Relaxed structures from a DFT study of the reaction O-H* + Ir(EtCp)(cod) → O-Ir(cod)* + EtCpH (first ligand exchange; cod = 1,5-cyclooctadiene) on α-cristobalite SiO2(101) with 4.9 single silanols per nm²

They can include metastable forms and reference structures, such as a clean host or a free molecule. Learned potentials proposed many of the starting structures, and made any amorphous part.

A slab (C15H37IrO64Si32), relaxed in r2SCAN+rVV10 with the first 40 atoms held:
149
Lattice="12.8567 0 0 -2.0524 12.6918 0 0 0 27.5" pbc="T T F"
H 7.08 2.814 6
H 3.353 5.987 6
H -0.375 9.16 6
H 8.755 12.333 6
H 1.73 0.184 6.474
H 10.859 3.357 6.474
H 7.132 6.53 6.474
H 3.405 9.703 6.474
O 5.86 1.102 7.332
O 2.133 4.275 7.332
O 11.262 7.448 7.332
O 7.535 10.621 7.332
Si 6.589 2.542 7.355
Si 2.862 5.715 7.355
Si -0.866 8.888 7.355
Si 8.264 12.061 7.355
Si 2.254 0.295 7.843
O 9.267 0.518 7.773
Si 11.383 3.467 7.843
O 5.539 3.691 7.773
Si 7.656 6.64 7.843
O 1.812 6.864 7.773
Si 3.929 9.813 7.843
O 10.941 10.037 7.773
O 0 2.816 7.898
O 9.129 5.989 7.898
O 5.402 9.162 7.898
O 1.675 12.335 7.898
Si 5.232 0.017 8.345
O 2.383 1.84 8.29
Si 1.505 3.19 8.345
O 11.512 5.013 8.29
Si 10.634 6.363 8.345
O 7.785 8.186 8.29
Si 6.907 9.536 8.345
O 4.058 11.358 8.29
O 7.806 2.577 8.414
O 4.078 5.75 8.414
O 0.351 8.923 8.414
O 9.481 12.096 8.414
Si 10.776 11.238 8.848
Si 9.108 1.721 8.85
O 10.408 2.678 8.862
Si 5.378 4.892 8.853
O 6.68 5.847 8.863
Si 1.651 8.066 8.856
O 2.953 9.021 8.864
O -0.774 12.189 8.865
O 5.245 0.609 9.847
O 1.531 3.829 9.826
O 10.67 7.008 9.821
O 6.916 10.191 9.817
O 8.934 1.154 10.35
O 10.535 10.664 10.336
O 5.189 4.314 10.351
O 1.469 7.509 10.365
O 0.109 2.142 11.243
O 9.191 5.346 11.212
O 5.436 8.53 11.199
Si 4.599 0.397 11.31
Si 0.87 3.571 11.27
Si 9.984 6.757 11.253
Si 6.231 9.945 11.251
O 1.711 11.702 11.346
O 3.606 1.638 11.612
O -0.166 4.766 11.605
O 8.964 7.963 11.576
O 5.228 11.154 11.61
Si 9.408 1.379 11.883
Si 5.664 4.54 11.885
Si 1.917 7.707 11.91
Si 11.027 10.845 11.864
O -0.369 10.187 12.039
O 10.877 0.766 12.139
O 7.136 3.935 12.139
O 5.777 6.112 12.234
O 3.396 7.116 12.177
O 9.528 2.947 12.254
O 2.001 9.26 12.341
O -1.675 12.403 12.267
O 5.758 0.415 12.436
Si 12.431 1.108 12.38
O 2.028 3.607 12.4
Si 8.684 4.316 12.363
O 11.136 6.76 12.391
Si 4.952 7.493 12.355
O 7.391 9.936 12.376
Si 1.142 10.63 12.421
Si -0.402 5.893 12.746
Si 8.708 9.074 12.727
O 8.345 0.618 12.82
Si 3.358 2.754 12.757
O 4.614 3.771 12.847
O 0.869 6.889 12.837
O 9.967 10.082 12.821
Si 5.054 12.271 12.781
O -0.186 1.79 13.842
O 8.911 5.026 13.816
O 5.221 8.192 13.801
O 1.271 11.333 13.873
H 6.141 8.207 14.105
O 8.339 8.322 14.127
H 0.718 1.741 14.182
O 3.02 2.029 14.177
H 9.81 4.972 14.169
O -0.742 5.175 14.169
O 4.928 11.582 14.235
H 3.422 1.167 14.337
H -0.387 4.291 14.315
H 8.676 7.427 14.251
H 4.912 10.622 14.298
H -1.014 9.266 14.389
H 3.072 9.32 14.725
H 1.177 10.796 14.687
H 2.269 6.769 15.065
H -1.59 11.396 15.084
H 10.519 8.812 15.434
C -1.343 9.275 15.431
H 4.707 6.353 15.529
H 3.748 4.883 15.748
H 0.01 7.573 15.677
C 3.055 9.294 15.802
C -1.418 10.726 15.931
C 3.927 5.888 16.134
C 2.645 6.722 16.09
C -0.359 8.443 16.218
H 0.347 12.022 16.217
H 3.466 11.414 16.396
C 2.848 8.116 16.598
H 10.583 10.865 16.597
C -0.136 11.146 16.647
H 1.868 6.228 16.682
C 3.265 10.396 16.692
Ir 1.222 9.561 17.041
H 4.301 5.798 17.155
C -0.4 8.343 17.648
H 10.48 9.166 17.865
C 3.008 8.498 17.977
C 3.26 9.888 18.031
H -0.024 7.416 18.077
C 0.054 10.991 18.064
C 11.379 9.037 18.472
H 0.677 11.747 18.54
H 2.916 7.835 18.824
H 3.388 10.475 18.927
C -0.973 10.384 18.996
H 11.054 11.083 19.173
H 11.089 8.396 19.308
H -0.488 10.232 19.963

A slab (C15H37IrO64Si32), relaxed in r2SCAN+rVV10 with the first 40 atoms held:
149
Lattice="12.8567 0 0 -2.0524 12.6918 0 0 0 27.5" pbc="T T F"
H 7.08 2.814 6
H 3.353 5.987 6
H -0.375 9.16 6
H 8.755 12.333 6
H 1.73 0.184 6.474
H 10.859 3.357 6.474
H 7.132 6.53 6.474
H 3.405 9.703 6.474
O 5.86 1.102 7.332
O 2.133 4.275 7.332
O 11.262 7.448 7.332
O 7.535 10.621 7.332
Si 6.589 2.542 7.355
Si 2.862 5.715 7.355
Si -0.866 8.888 7.355
Si 8.264 12.061 7.355
Si 2.254 0.295 7.843
O 9.267 0.518 7.773
Si 11.383 3.467 7.843
O 5.539 3.691 7.773
Si 7.656 6.64 7.843
O 1.812 6.864 7.773
Si 3.929 9.813 7.843
O 10.941 10.037 7.773
O 0 2.816 7.898
O 9.129 5.989 7.898
O 5.402 9.162 7.898
O 1.675 12.335 7.898
Si 5.232 0.017 8.345
O 2.383 1.84 8.29
Si 1.505 3.19 8.345
O 11.512 5.013 8.29
Si 10.634 6.363 8.345
O 7.785 8.186 8.29
Si 6.907 9.536 8.345
O 4.058 11.358 8.29
O 7.806 2.577 8.414
O 4.078 5.75 8.414
O 0.351 8.923 8.414
O 9.481 12.096 8.414
Si 10.777 11.238 8.848
Si 9.108 1.721 8.851
O 10.408 2.678 8.862
Si 5.378 4.892 8.854
O 6.68 5.847 8.863
Si 1.65 8.066 8.854
O 2.953 9.021 8.864
O -0.774 12.189 8.865
O 1.529 3.828 9.826
O 10.67 7.006 9.822
O 6.927 10.193 9.814
O 5.24 0.603 9.85
O 10.541 10.663 10.336
O 8.932 1.156 10.352
O 5.189 4.321 10.355
O 1.458 7.507 10.361
O 0.112 2.141 11.249
O 9.2 5.343 11.219
O 5.441 8.529 11.187
Si 6.233 9.945 11.243
Si 4.599 0.398 11.316
Si 0.871 3.572 11.272
Si 9.988 6.757 11.255
O 1.706 11.707 11.367
O 3.615 1.645 11.619
O -0.165 4.765 11.61
O 8.964 7.96 11.577
O 5.228 11.157 11.586
Si 9.407 1.375 11.886
Si 5.665 4.547 11.888
Si 1.917 7.705 11.902
Si 11.029 10.844 11.867
O 10.878 0.765 12.137
O 7.136 3.939 12.14
O 3.398 7.116 12.148
O -0.369 10.185 12.052
O 5.78 6.119 12.241
O 9.522 2.942 12.264
Si 4.951 7.499 12.345
O 2.005 9.257 12.335
O -1.674 12.401 12.269
O 5.763 0.412 12.438
Si 12.431 1.106 12.383
O 2.03 3.61 12.401
Si 8.684 4.315 12.369
O 11.142 6.764 12.392
O 7.387 9.937 12.373
Si 1.143 10.624 12.435
Si -0.396 5.895 12.75
Si 8.704 9.073 12.725
O 8.349 0.605 12.822
Si 3.361 2.762 12.763
O 0.878 6.888 12.839
O 9.962 10.083 12.818
Si 5.057 12.259 12.77
O 4.615 3.78 12.852
O -0.191 1.782 13.849
O 8.908 5.025 13.822
O 5.2 8.213 13.788
O 1.279 11.308 13.895
H 6.112 8.211 14.114
O 8.332 8.322 14.124
H 0.716 1.741 14.185
O 3.018 2.039 14.183
H 9.807 4.976 14.176
O -0.738 5.182 14.175
H 8.668 7.426 14.248
H 4.901 10.57 14.228
O 4.935 11.533 14.208
H -0.38 4.299 14.323
H 3.435 1.186 14.356
H -1.027 9.274 14.39
H 2.874 6.312 14.654
H 1.17 10.77 14.704
H 2.948 8.778 14.865
H -1.569 11.418 15.058
H 10.468 8.849 15.397
C -1.387 9.294 15.421
H 3.074 4.82 15.568
C 3.227 5.901 15.6
H 4.3 6.091 15.667
H -0.068 7.572 15.702
C 2.944 8.967 15.926
C -1.447 10.747 15.913
H 3.425 11.148 16.048
C -0.442 8.445 16.238
H 0.334 12.006 16.262
H 10.532 10.915 16.543
C 3.207 10.22 16.554
H 1.409 6.308 16.664
C -0.182 11.14 16.675
C 2.478 6.511 16.782
C 2.717 7.986 16.959
Ir 1.129 9.527 17.116
H 2.777 6.009 17.707
C -0.53 8.341 17.666
H 10.358 9.197 17.815
C 3.178 10.019 17.968
H -0.183 7.408 18.107
C -0.044 10.979 18.097
C 2.898 8.652 18.221
C 11.234 9.054 18.453
H 0.576 11.724 18.596
H 3.339 10.783 18.714
C -1.115 10.393 18.992
H 10.919 11.107 19.138
H 2.829 8.182 19.19
H 10.904 8.419 19.278
H -0.667 10.234 19.977

A slab (C15H37IrO64Si32), relaxed in r2SCAN+rVV10 with the first 40 atoms held:
149
Lattice="12.8567 0 0 -2.0524 12.6918 0 0 0 27.5" pbc="T T F"
H 7.08 2.814 6
H 3.353 5.987 6
H -0.375 9.16 6
H 8.755 12.333 6
H 1.73 0.184 6.474
H 10.859 3.357 6.474
H 7.132 6.53 6.474
H 3.405 9.703 6.474
O 5.86 1.102 7.332
O 2.133 4.275 7.332
O 11.262 7.448 7.332
O 7.535 10.621 7.332
Si 6.589 2.542 7.355
Si 2.862 5.715 7.355
Si -0.866 8.888 7.355
Si 8.264 12.061 7.355
Si 2.254 0.295 7.843
O 9.267 0.518 7.773
Si 11.383 3.467 7.843
O 5.539 3.691 7.773
Si 7.656 6.64 7.843
O 1.812 6.864 7.773
Si 3.929 9.813 7.843
O 10.941 10.037 7.773
O 0 2.816 7.898
O 9.129 5.989 7.898
O 5.402 9.162 7.898
O 1.675 12.335 7.898
Si 5.232 0.017 8.345
O 2.383 1.84 8.29
Si 1.505 3.19 8.345
O 11.512 5.013 8.29
Si 10.634 6.363 8.345
O 7.785 8.186 8.29
Si 6.907 9.536 8.345
O 4.058 11.358 8.29
O 7.806 2.577 8.414
O 4.078 5.75 8.414
O 0.351 8.923 8.414
O 9.481 12.096 8.414
Si 9.109 1.723 8.847
Si 5.378 4.892 8.849
O 10.408 2.68 8.862
O 6.679 5.847 8.863
Si 1.65 8.063 8.852
O 2.952 9.02 8.864
Si 10.781 11.237 8.854
O -0.776 12.195 8.864
O 5.234 0.654 9.828
O 1.522 3.834 9.823
O 10.661 7.013 9.82
O 6.897 10.171 9.83
O 8.951 1.152 10.348
O 5.187 4.297 10.339
O 1.455 7.47 10.341
O 10.596 10.66 10.353
O 9.172 5.382 11.228
Si 4.572 0.427 11.28
O 0.068 2.186 11.26
Si 0.85 3.605 11.264
Si 9.977 6.788 11.257
O 5.452 8.552 11.311
Si 6.239 9.964 11.289
O 1.725 11.708 11.278
O 3.565 1.646 11.621
O -0.17 4.812 11.591
O 8.973 8.007 11.581
O 5.236 11.185 11.623
Si 9.415 1.399 11.878
Si 5.671 4.535 11.866
Si 1.937 7.686 11.873
Si 11.072 10.873 11.888
O 7.139 3.914 12.118
O 3.399 7.054 12.116
O -0.319 10.255 12.145
O 10.871 0.775 12.186
O 9.541 2.97 12.234
O 5.798 6.103 12.203
O 2.065 9.256 12.217
O -1.665 12.443 12.246
O 5.737 0.451 12.4
Si 12.428 1.132 12.392
O 2.01 3.633 12.392
Si 8.677 4.329 12.36
O 11.13 6.791 12.393
Si 4.936 7.458 12.397
O 7.428 9.993 12.39
Si 1.231 10.626 12.388
Si -0.401 5.933 12.742
Si 8.738 9.113 12.744
O 8.337 0.65 12.813
Si 3.339 2.786 12.751
O 4.619 3.769 12.83
O 0.872 6.925 12.829
O 10.01 10.109 12.843
Si 5.033 12.318 12.767
O 8.881 5.013 13.827
O -0.171 1.784 13.867
O 5.095 8.027 13.904
O 1.463 11.241 13.875
H 0.75 1.764 14.168
O 2.97 2.122 14.192
H 9.768 4.935 14.203
O -0.746 5.209 14.16
H 5.988 8.243 14.196
O 8.394 8.375 14.152
H 2.353 11.149 14.236
O 4.825 11.607 14.202
H -0.313 4.369 14.346
H 8.708 7.472 14.271
H 6.576 2.68 14.461
H 7.593 11.498 14.46
H 3.572 1.474 14.571
H 8.816 2.178 14.799
H 5.274 12.028 14.967
H 5.497 0.786 15.166
C 6.758 2.502 15.523
C 7.727 11.605 15.524
H 11.344 0.505 15.677
C 8.233 2.162 15.714
C 5.832 1.381 16.022
H 6.533 3.448 16.024
C 8.622 12.51 16.174
H 6.279 10.137 16.384
H 4.93 1.795 16.495
C 7.045 10.883 16.543
Ir 8.651 0.403 16.81
H 10.013 2.72 16.778
C 8.957 2.485 16.91
C 6.535 0.437 16.983
H 4.047 12.13 17.018
C 8.543 12.279 17.592
C 7.554 11.281 17.824
H 8.147 4.196 17.955
H 6.188 2.85 18.126
C 8.342 3.129 18.133
C 7.14 0.918 18.194
H 11.176 0.092 18.347
C 7.075 2.394 18.575
H 9.083 3.082 18.936
H 7.137 0.229 19.037
H 6.053 10.548 19.127
C 7.135 10.709 19.142
H 7.581 9.713 19.244
H 6.945 2.488 19.655
H 7.126 12.577 20.239
C 7.522 11.565 20.34
H 8.606 11.639 20.438
H 7.136 11.134 21.265

A slab (C15H37IrO64Si32), relaxed in r2SCAN+rVV10 with the first 40 atoms held:
149
Lattice="12.8567 0 0 -2.0524 12.6918 0 0 0 27.5" pbc="T T F"
H 7.08 2.814 6
H 3.353 5.987 6
H -0.375 9.16 6
H 8.755 12.333 6
H 1.73 0.184 6.474
H 10.859 3.357 6.474
H 7.132 6.53 6.474
H 3.405 9.703 6.474
O 5.86 1.102 7.332
O 2.133 4.275 7.332
O 11.262 7.448 7.332
O 7.535 10.621 7.332
Si 6.589 2.542 7.355
Si 2.862 5.715 7.355
Si -0.866 8.888 7.355
Si 8.264 12.061 7.355
Si 2.254 0.294 7.843
O 9.266 0.518 7.774
Si 11.383 3.467 7.843
O 5.539 3.691 7.774
Si 7.656 6.64 7.843
O 1.812 6.864 7.774
Si 3.929 9.813 7.843
O 10.942 10.037 7.774
O 0 2.816 7.898
O 9.129 5.989 7.898
O 5.402 9.162 7.898
O 1.675 12.335 7.898
Si 5.232 0.017 8.345
O 2.383 1.84 8.29
Si 1.505 3.19 8.345
O 11.512 5.013 8.29
Si 10.634 6.363 8.345
O 7.785 8.186 8.29
Si 6.907 9.536 8.345
O 4.058 11.358 8.29
O 7.806 2.577 8.414
O 4.078 5.75 8.414
O 0.351 8.923 8.414
O 9.48 12.096 8.414
Si 10.777 11.24 8.843
Si 9.107 1.719 8.851
O 10.407 2.677 8.863
Si 5.377 4.891 8.856
O 6.679 5.847 8.864
Si 1.651 8.067 8.853
O 2.953 9.021 8.864
O -0.773 12.19 8.865
O 5.26 0.628 9.838
O 1.534 3.832 9.824
O 10.649 6.998 9.83
O 6.918 10.175 9.825
O 8.935 1.133 10.345
O 10.541 10.661 10.326
O 5.186 4.315 10.355
O 1.465 7.507 10.359
O 0.091 2.159 11.236
O 9.179 5.344 11.242
O 5.446 8.518 11.233
Si 4.616 0.409 11.299
Si 0.867 3.579 11.265
Si 9.972 6.754 11.271
Si 6.242 9.932 11.265
O 1.74 11.706 11.312
O 3.611 1.637 11.605
O -0.156 4.784 11.6
O 8.961 7.961 11.618
O 5.234 11.142 11.614
Si 11.051 10.858 11.845
Si 9.412 1.358 11.877
Si 5.66 4.528 11.891
Si 1.918 7.715 11.899
O -0.344 10.203 12.016
O 10.884 0.749 12.138
O 7.128 3.913 12.141
O 9.528 2.929 12.228
O 3.389 7.113 12.174
O -1.652 12.419 12.234
O 5.769 6.098 12.252
O 2.016 9.274 12.317
O 5.772 0.419 12.427
Si 12.434 1.11 12.369
O 2.023 3.601 12.399
Si 8.677 4.291 12.375
O 11.13 6.756 12.404
Si 4.946 7.478 12.378
O 7.4 9.931 12.393
Si 1.164 10.65 12.392
Si -0.397 5.903 12.746
O 8.357 0.596 12.825
Si 3.351 2.745 12.756
O 0.859 6.92 12.834
Si 8.733 9.098 12.751
O 10.004 10.092 12.804
Si 5.057 12.26 12.782
O 4.606 3.761 12.853
O -0.174 1.78 13.836
O 8.899 4.941 13.85
O 5.181 8.16 13.839
O 1.298 11.379 13.836
H 0.74 1.747 14.154
O 3 2.007 14.166
H 9.804 4.92 14.185
O -0.706 5.176 14.173
H 6.086 8.149 14.18
O 8.406 8.435 14.2
O 4.911 11.564 14.233
H 3.388 1.135 14.313
H -0.36 4.286 14.302
H 4.854 10.604 14.278
H -0.426 9.24 14.448
H 8.971 7.727 14.523
H 2.67 8.896 14.545
H 1.103 10.877 14.65
H -1.188 11.456 14.94
H 1.825 6.382 15.038
H 10.243 10.507 15.28
C -0.739 9.445 15.472
C 2.668 8.925 15.623
C -1.589 10.696 15.618
H 3.372 5.985 15.744
H -0.676 7.327 15.844
C 2.372 6.368 15.984
H 3.121 11.076 16.072
C -0.923 8.285 16.301
C 2.893 10.083 16.426
H 1.594 4.431 16.546
C 2.523 7.775 16.466
Ir 0.836 9.308 16.892
C 1.687 5.432 16.97
H 9.995 8.87 17.037
H -1.613 12.333 17.027
C -1.578 11.241 17.05
H 0.689 5.797 17.22
C 10.825 8.229 17.347
H 10.421 7.214 17.398
H 10.381 10.927 17.589
C 2.601 8.231 17.808
C 2.798 9.658 17.79
C -0.343 10.796 17.821
H 2.256 5.341 17.897
H 0.282 11.608 18.185
C -0.337 9.598 18.614
H 2.515 7.62 18.692
C 11.348 8.646 18.725
H 2.926 10.286 18.659
H -1.156 7.757 19.255
H 10.55 9.078 19.345
H 0.293 9.615 19.503

A slab (C8H27IrO64Si32), relaxed in r2SCAN+rVV10 with the first 40 atoms held:
132
Lattice="12.8567 0 0 -2.0524 12.6918 0 0 0 27.5" pbc="T T F"
H 7.08 2.814 6
H 3.353 5.987 6
H -0.375 9.16 6
H 8.755 12.333 6
H 1.73 0.184 6.474
H 10.859 3.357 6.474
H 7.132 6.53 6.474
H 3.405 9.703 6.474
O 5.86 1.102 7.332
O 2.133 4.275 7.332
O 11.262 7.448 7.332
O 7.535 10.621 7.332
Si 6.589 2.542 7.355
Si 2.862 5.715 7.355
Si -0.866 8.888 7.355
Si 8.264 12.061 7.355
Si 2.254 0.295 7.843
O 9.267 0.518 7.773
Si 11.383 3.467 7.843
O 5.539 3.691 7.773
Si 7.656 6.64 7.843
O 1.812 6.864 7.773
Si 3.929 9.813 7.843
O 10.941 10.037 7.773
O 0 2.816 7.898
O 9.129 5.989 7.898
O 5.402 9.162 7.898
O 1.675 12.335 7.898
Si 5.232 0.017 8.345
O 2.383 1.84 8.29
Si 1.505 3.19 8.345
O 11.512 5.013 8.29
Si 10.634 6.363 8.345
O 7.785 8.186 8.29
Si 6.907 9.536 8.345
O 4.058 11.358 8.29
O 7.806 2.577 8.414
O 4.078 5.75 8.414
O 0.351 8.923 8.414
O 9.481 12.096 8.414
Si 9.105 1.72 8.85
O 10.406 2.676 8.864
Si 5.376 4.889 8.853
O 6.678 5.847 8.864
Si 1.652 8.067 8.859
O 2.957 9.018 8.861
Si 10.78 11.238 8.852
O -0.778 12.196 8.862
O 5.278 0.689 9.803
O 1.52 3.823 9.83
O 10.649 7 9.827
O 6.898 10.171 9.832
O 5.181 4.292 10.342
O 10.578 10.661 10.347
O 8.925 1.145 10.353
O 1.47 7.521 10.37
O 1.721 11.685 11.103
Si 4.535 0.413 11.203
O 9.148 5.374 11.244
O 0.01 2.211 11.255
Si 0.843 3.602 11.274
Si 9.96 6.776 11.262
O 5.463 8.523 11.294
Si 6.241 9.94 11.284
O 3.516 1.626 11.504
O -0.135 4.845 11.601
O 8.96 8.003 11.586
O 5.221 11.15 11.635
Si 9.383 1.382 11.888
Si 5.622 4.497 11.887
Si 1.913 7.774 11.914
Si 11.072 10.888 11.876
O -0.314 10.293 12.115
O 10.839 0.768 12.19
O 9.491 2.95 12.248
O 7.105 3.917 12.156
O 5.717 6.066 12.244
O 3.371 7.141 12.202
O -1.69 12.462 12.228
O 5.694 0.462 12.342
O 2.038 9.335 12.283
Si 12.395 1.144 12.389
O 1.991 3.576 12.416
Si 8.646 4.321 12.378
O 11.109 6.782 12.402
Si 4.931 7.464 12.413
O 7.416 9.99 12.399
Si 1.231 10.746 12.361
Si 3.31 2.68 12.72
Si -0.397 5.959 12.749
Si 8.741 9.123 12.738
Si 4.968 12.336 12.698
O 8.306 0.606 12.828
O 4.577 3.688 12.823
O 0.839 6.994 12.85
O 10.015 10.111 12.834
O 1.53 11.59 13.678
O 8.883 4.994 13.845
O -0.198 1.796 13.86
O 5.215 8.077 13.892
H 3.264 0.905 14.068
O 3.009 1.847 14.083
H 0.721 1.751 14.163
H 9.793 4.959 14.17
O -0.729 5.227 14.168
H 6.144 8.094 14.162
O 8.387 8.395 14.155
O 4.633 11.683 14.194
H -0.327 4.367 14.329
H 8.78 7.532 14.322
H 5.364 11.228 14.63
H 0.607 9.518 15.175
Ir 2.755 11.042 15.238
H 4.941 9.689 15.932
H 0.341 11.77 15.921
H 3.511 7.847 15.962
C 1.255 9.834 15.993
C 3.975 9.849 16.418
C 1.093 11.179 16.443
H 1.273 7.778 16.601
C 3.286 8.548 16.768
C 1.761 8.712 16.886
H 4.583 11.816 17.038
C 3.768 11.092 17.076
H 3.706 8.118 17.686
H 3.445 0.081 17.794
C 1.433 11.681 17.826
H 1.467 8.91 17.92
C 2.836 11.24 18.27
H 0.672 11.364 18.551
H 2.792 10.295 18.816
H 3.247 11.974 18.966

A slab (C8H27IrO64Si32), relaxed in r2SCAN+rVV10 with the first 40 atoms held:
132
Lattice="12.8567 0 0 -2.0524 12.6918 0 0 0 27.5" pbc="T T F"
H 7.08 2.814 6
H 3.353 5.987 6
H -0.375 9.16 6
H 8.755 12.333 6
H 1.73 0.184 6.474
H 10.859 3.357 6.474
H 7.132 6.53 6.474
H 3.405 9.703 6.474
O 5.86 1.102 7.332
O 2.133 4.275 7.332
O 11.262 7.448 7.332
O 7.535 10.621 7.332
Si 6.589 2.542 7.355
Si 2.862 5.715 7.355
Si -0.866 8.888 7.355
Si 8.264 12.061 7.355
Si 2.254 0.295 7.843
O 9.267 0.518 7.773
Si 11.383 3.467 7.843
O 5.539 3.691 7.773
Si 7.656 6.64 7.843
O 1.812 6.864 7.773
Si 3.929 9.813 7.843
O 10.941 10.037 7.773
O 0 2.816 7.898
O 9.129 5.989 7.898
O 5.402 9.162 7.898
O 1.675 12.335 7.898
Si 5.232 0.017 8.345
O 2.383 1.84 8.29
Si 1.505 3.19 8.345
O 11.512 5.013 8.29
Si 10.634 6.363 8.345
O 7.785 8.186 8.29
Si 6.907 9.536 8.345
O 4.058 11.358 8.29
O 7.806 2.577 8.414
O 4.078 5.75 8.414
O 0.351 8.923 8.414
O 9.481 12.096 8.414
Si 9.106 1.72 8.85
O 10.407 2.676 8.864
Si 5.376 4.889 8.853
O 6.678 5.847 8.864
Si 1.652 8.067 8.859
O 2.957 9.018 8.861
Si 10.78 11.238 8.852
O -0.778 12.196 8.862
O 5.276 0.688 9.803
O 1.52 3.823 9.83
O 10.647 7.001 9.826
O 6.899 10.17 9.832
O 5.181 4.293 10.343
O 10.579 10.662 10.348
O 8.925 1.145 10.353
O 1.471 7.521 10.37
O 1.718 11.688 11.108
Si 4.533 0.415 11.204
O 9.146 5.375 11.245
O 0.009 2.213 11.255
Si 0.842 3.604 11.273
Si 9.959 6.778 11.262
O 5.459 8.526 11.295
Si 6.239 9.942 11.283
O 3.516 1.629 11.506
O -0.136 4.847 11.6
O 8.958 8.004 11.586
O 5.221 11.154 11.629
Si 9.383 1.384 11.888
Si 5.622 4.5 11.887
Si 1.912 7.774 11.914
Si 11.071 10.889 11.877
O -0.316 10.294 12.119
O 10.838 0.769 12.191
O 9.49 2.952 12.247
O 7.104 3.919 12.158
O 5.717 6.069 12.243
O 3.37 7.141 12.204
O -1.691 12.463 12.228
O 5.693 0.463 12.343
O 2.037 9.335 12.283
Si 12.394 1.146 12.389
O 1.99 3.578 12.416
Si 8.646 4.322 12.378
O 11.108 6.784 12.401
Si 4.93 7.466 12.414
O 7.412 9.991 12.4
Si 1.23 10.746 12.365
Si 3.31 2.684 12.721
Si -0.399 5.96 12.748
Si 8.739 9.124 12.738
Si 4.967 12.337 12.695
O 8.305 0.608 12.827
O 4.576 3.692 12.823
O 0.837 6.995 12.85
O 10.012 10.114 12.834
O 1.528 11.585 13.684
O 8.884 4.994 13.846
O -0.199 1.797 13.86
O 5.214 8.079 13.894
H 3.266 0.911 14.074
O 3.009 1.853 14.086
H 0.719 1.753 14.163
H 9.795 4.961 14.169
O -0.732 5.227 14.166
H 6.143 8.095 14.164
O 8.385 8.397 14.155
O 4.634 11.676 14.187
H -0.33 4.366 14.326
H 8.782 7.537 14.325
H 5.361 11.206 14.613
H 0.616 9.525 15.216
Ir 2.76 11.054 15.245
H 0.347 11.788 15.929
H 3.523 7.875 16.009
H 4.955 9.718 15.954
C 1.266 9.855 16.026
C 3.988 9.883 16.437
C 1.103 11.207 16.456
H 1.29 7.811 16.673
C 3.304 8.586 16.808
C 1.78 8.75 16.936
H 4.592 11.863 17.019
C 3.781 11.136 17.076
H 3.731 8.166 17.728
H 3.459 0.131 17.779
C 1.449 11.732 17.829
H 1.496 8.967 17.968
C 2.856 11.302 18.273
H 0.692 11.426 18.562
H 2.816 10.366 18.834
H 3.269 12.048 18.954

A slab (C8H27IrO64Si32), relaxed in r2SCAN+rVV10 with the first 40 atoms held:
132
Lattice="12.8567 0 0 -2.0524 12.6918 0 0 0 27.5" pbc="T T F"
H 7.08 2.814 6
H 3.353 5.987 6
H -0.375 9.16 6
H 8.755 12.333 6
H 1.73 0.184 6.474
H 10.859 3.357 6.474
H 7.132 6.53 6.474
H 3.405 9.703 6.474
O 5.86 1.102 7.332
O 2.133 4.275 7.332
O 11.262 7.448 7.332
O 7.535 10.621 7.332
Si 6.589 2.542 7.355
Si 2.862 5.715 7.355
Si -0.866 8.888 7.355
Si 8.264 12.061 7.355
Si 2.254 0.295 7.843
O 9.267 0.518 7.773
Si 11.383 3.467 7.843
O 5.539 3.691 7.773
Si 7.656 6.64 7.843
O 1.812 6.864 7.773
Si 3.929 9.813 7.843
O 10.941 10.037 7.773
O 0 2.816 7.898
O 9.129 5.989 7.898
O 5.402 9.162 7.898
O 1.675 12.335 7.898
Si 5.232 0.017 8.345
O 2.383 1.84 8.29
Si 1.505 3.19 8.345
O 11.512 5.013 8.29
Si 10.634 6.363 8.345
O 7.785 8.186 8.29
Si 6.907 9.536 8.345
O 4.058 11.358 8.29
O 7.806 2.577 8.414
O 4.078 5.75 8.414
O 0.351 8.923 8.414
O 9.481 12.096 8.414
Si 9.095 1.719 8.849
Si 1.653 8.067 8.849
O 10.407 2.665 8.867
Si 5.377 4.89 8.854
O 6.68 5.847 8.862
O 2.954 9.022 8.865
Si 10.781 11.241 8.859
O -0.772 12.192 8.863
O 5.274 0.673 9.808
O 1.548 3.787 9.846
O 10.662 6.969 9.843
O 6.941 10.179 9.822
O 8.806 1.156 10.335
O 5.17 4.326 10.347
O 1.467 7.512 10.357
O 10.607 10.699 10.378
Si 4.573 0.461 11.236
O 9.21 5.274 11.247
O 5.513 8.475 11.215
O 1.726 11.728 11.197
O 0.036 2.169 11.271
Si 0.907 3.539 11.305
Si 10.001 6.687 11.285
Si 6.275 9.903 11.258
O 3.574 1.673 11.534
O -0.085 4.79 11.609
O 8.994 7.9 11.637
O 5.232 11.085 11.602
O 10.802 0.643 11.928
Si 9.334 1.296 11.855
Si 5.633 4.502 11.89
Si 1.953 7.743 11.883
Si 11.037 10.907 11.928
O 7.111 3.876 12.088
O 3.419 7.138 12.144
O -0.326 10.342 12.2
O 9.481 2.848 12.303
O 5.782 6.07 12.278
O 2.046 9.315 12.254
Si 1.229 10.7 12.337
O 5.743 0.422 12.351
Si 12.284 1.129 12.358
Si 8.65 4.234 12.367
O 11.152 6.666 12.427
Si 4.981 7.462 12.371
O 7.438 9.915 12.382
O -1.761 12.455 12.376
O 2.008 3.5 12.478
Si 4.977 12.224 12.725
O 8.325 0.494 12.839
Si 3.372 2.653 12.841
O 4.584 3.752 12.839
Si -0.316 5.906 12.75
O 0.9 6.968 12.84
Si 8.75 9.046 12.756
O 10.02 10.044 12.846
O 12.264 1.796 13.834
O 8.833 4.936 13.833
O 5.208 8.178 13.821
O 1.556 11.405 13.802
H 12.279 2.756 13.911
H 2.506 11.447 14.036
O 4.547 11.492 14.124
O 3.311 1.848 14.182
O -0.515 5.154 14.193
H 6.112 8.142 14.163
O 8.393 8.34 14.182
H 9.649 4.741 14.302
H 8.728 7.447 14.319
H 4.9 10.609 14.284
H 0.216 5.204 14.813
H -0.825 10.663 14.912
Ir 2.622 0.211 15.18
H 10.152 12.069 15.232
H 1.123 2.299 15.666
C -0.755 11.405 15.711
C 10.766 11.976 16.132
C 1.328 1.409 16.257
H 1.116 10.545 16.318
C 0.395 11.328 16.549
H 12.068 1.263 16.557
H 3.262 2.211 16.716
C 0.103 0.674 16.779
H 10.236 11.285 16.799
C 2.606 1.358 16.889
H 0.162 0.592 17.867
C 0.382 11.789 17.999
C 2.937 0.545 18.116
H 4.024 0.541 18.222
H -0.626 11.695 18.409
H 1.016 11.133 18.6
H 2.539 1.031 19.017
